Relaxed structures from a DFT study of the reaction O2* → 2 O* on Rh(111) precovered with 6.0 Cl per nm²

They can include metastable forms and reference structures, such as a clean host or a free molecule. Learned potentials proposed many of the starting structures, and made any amorphous part.

A slab (Cl6Rh64), relaxed in rev-vdW-DF2 with the first 32 atoms held:
70
Lattice="10.7803 0 0 -5.3901 9.336 0 0 0 22.5" pbc="T T F"
Rh 0 1.556 6
Rh 2.695 1.556 6
Rh 5.39 1.556 6
Rh 8.085 1.556 6
Rh -1.347 3.89 6
Rh 1.347 3.89 6
Rh 4.043 3.89 6
Rh 6.738 3.89 6
Rh -2.695 6.224 6
Rh 0 6.224 6
Rh 2.695 6.224 6
Rh 5.39 6.224 6
Rh -4.043 8.558 6
Rh -1.348 8.558 6
Rh 1.348 8.558 6
Rh 4.043 8.558 6
Rh 1.347 0.778 8.2
Rh 4.043 0.778 8.2
Rh 6.738 0.778 8.2
Rh 9.433 0.778 8.2
Rh 0 3.112 8.2
Rh 2.695 3.112 8.2
Rh 5.39 3.112 8.2
Rh 8.085 3.112 8.2
Rh -1.347 5.446 8.2
Rh 1.347 5.446 8.2
Rh 4.043 5.446 8.2
Rh 6.738 5.446 8.2
Rh -2.695 7.78 8.2
Rh 0 7.78 8.2
Rh 2.695 7.78 8.2
Rh 5.39 7.78 8.2
Rh 2.688 0 10.369
Rh 8.087 0.016 10.373
Rh -1.343 2.335 10.354
Rh 1.365 2.339 10.401
Rh 4.04 2.347 10.373
Rh 6.727 2.329 10.37
Rh -2.695 4.684 10.372
Rh -0.015 4.663 10.375
Rh 2.69 4.673 10.361
Rh 5.401 4.662 10.369
Rh -1.339 7.012 10.405
Rh 1.356 6.996 10.389
Rh 4.038 7.002 10.361
Rh 6.726 7 10.376
Rh 0.004 9.326 10.377
Rh 5.391 9.321 10.402
Rh 0.026 1.54 12.513
Rh 5.395 1.573 12.53
Rh 8.092 1.556 12.528
Rh -1.346 3.893 12.529
Rh 4.04 3.876 12.534
Rh 6.729 3.89 12.528
Rh 2.69 6.222 12.512
Rh 5.393 6.221 12.526
Rh -1.316 8.547 12.538
Rh 2.664 1.585 12.559
Rh 1.308 3.872 12.584
Rh -2.712 6.236 12.562
Rh -0.014 6.22 12.571
Rh -4.08 8.55 12.578
Rh 1.355 8.568 12.562
Rh 4.035 8.601 12.579
Cl 4.073 0.881 14.409
Cl 8.027 3.136 14.418
Cl 4.15 5.335 14.423
Cl 0.613 5.063 14.553
Cl -3.364 7.37 14.551
Cl 2.66 8.57 14.55
